Relaxed crystal structures

K2LiNbO4 (P21/c), relaxed in HSE06:
{"group": "P2_1/c", "cell": {"a": 5.873, "b": 8.091, "c": 12.129, "beta": 91.86}, "sites": [["K", "4e", 0.214, -0.0015, 0.3714], ["K", "4e", 0.2763, 0.2595, 0.6411], ["Li", "4e", 0.1948, 0.02, 0.8676], ["Nb", "4e", 0.3057, 0.7194, 0.5872], ["O", "4e", 0.1151, 0.575, 0.6585], ["O", "4e", 0.2946, 0.6784, 0.4372], ["O", "4e", 0.2259, 0.5631, 0.1014], ["O", "4e", 0.399, 0.1975, 0.858]]}

Ba5Nb4O15 (P-3m1), relaxed in HSE06:
{"group": "P-3m1", "cell": {"a": 5.793, "c": 11.813}, "sites": [["Ba", "1a", 0, 0, 0], ["Ba", "2d", "1/3", "2/3", 0.208], ["Ba", "2d", "1/3", "2/3", 0.57], ["Nb", "2c", 0, 0, 0.3157], ["Nb", "2d", "1/3", "2/3", 0.8953], ["O", "3e", 0.5, 0, 0], ["O", "6i", 0.1627, 0.8373, 0.3857], ["O", "6i", 0.1701, 0.8299, 0.8092]]}

BiTiNbO6 (P1), relaxed in HSE06:
{"group": "P1", "cell": {"a": 5.276, "b": 6.944, "c": 7.551, "alpha": 68.11, "beta": 70.01, "gamma": 81.95}, "sites": [["Bi", "1a", 0, 0, 0], ["Bi", "1a", 0.468, 0.996, 0.5032], ["Ti", "1a", 0.0117, 0.3588, 0.2381], ["Ti", "1a", 0.5259, 0.3677, 0.723], ["Nb", "1a", 0.4366, 0.5989, 0.2853], ["Nb", "1a", 0.9327, 0.5876, 0.7996], ["O", "1a", 0.0128, 0.8468, 0.7833], ["O", "1a", 0.1605, 0.6574, 0.1713], ["O", "1a", 0.1986, 0.3784, 0.9487], ["O", "1a", 0.2481, 0.5759, 0.5695], ["O", "1a", 0.2875, 0.2931, 0.3496], ["O", "1a", 0.4169, 0.1162, 0.7404], ["O", "1a", 0.5689, 0.8608, 0.1932], ["O", "1a", 0.6535, 0.6556, 0.6925], ["O", "1a", 0.7092, 0.4276, 0.4411], ["O", "1a", 0.7388, 0.518, 0.086], ["O", "1a", 0.7956, 0.2856, 0.8332], ["O", "1a", 0.878, 0.1028, 0.3171]]}

BiTiNbO6 (Pna21), relaxed in HSE06:
{"group": "Pna2_1", "cell": {"a": 11.05, "b": 5.325, "c": 7.518}, "sites": [["Bi", "4a", 0.4617, 0.0655, 0.27], ["Ti", "4a", 0.3608, 0.5322, 0.5262], ["Nb", "4a", 0.3515, 0.5372, 1.0147], ["O", "4a", 0.2874, 0.8632, 0.4593], ["O", "4a", 0.2824, 0.8668, 0.0747], ["O", "4a", 0.5259, 0.7294, 0.4842], ["O", "4a", 0.5262, 0.7333, 0.0508], ["O", "4a", 0.6201, 0.3407, 0.2664], ["O", "4a", 0.3579, 0.4465, 0.2685]]}

SnNb2O6 (C2/c), relaxed in HSE06:
{"group": "C2/c", "cell": {"a": 17.143, "b": 4.875, "c": 5.592, "beta": 91.67}, "sites": [["Sn", "4e", 0, 0.2265, 0.25], ["Nb", "8f", 0.1703, 0.2419, 0.6739], ["O", "8f", 0.0736, 0.0817, 0.595], ["O", "8f", 0.1439, 0.4637, 0.9208], ["O", "8f", 0.2193, 0.0573, 0.3527]]}

BaPbBi4Nb4O18 (Amm2), relaxed in HSE06:
{"group": "Amm2", "cell": {"a": 5.617, "b": 25.16, "c": 5.701}, "sites": [["Ba", "2a", 0, 0, -0.0137], ["Pb", "2b", 0.5, 0, 0.5231], ["Bi", "4d", 0, 0.2009, 0.1108], ["Bi", "4e", 0.5, 0.2011, 0.6087], ["Nb", "4d", 0, 0.0836, 0.4956], ["Nb", "4e", 0.5, 0.0844, 1.0007], ["O", "2a", 0, 0, 0.4653], ["O", "2b", 0.5, 0, -0.0552], ["O", "4d", 0, 0.1571, 0.4537], ["O", "4e", 0.5, 0.1574, -0.0466], ["O", "8f", 0.2511, 0.0773, 0.7132], ["O", "8f", 0.2504, 0.2501, 0.7902], ["O", "8f", 0.249, 0.078, 0.2137]]}
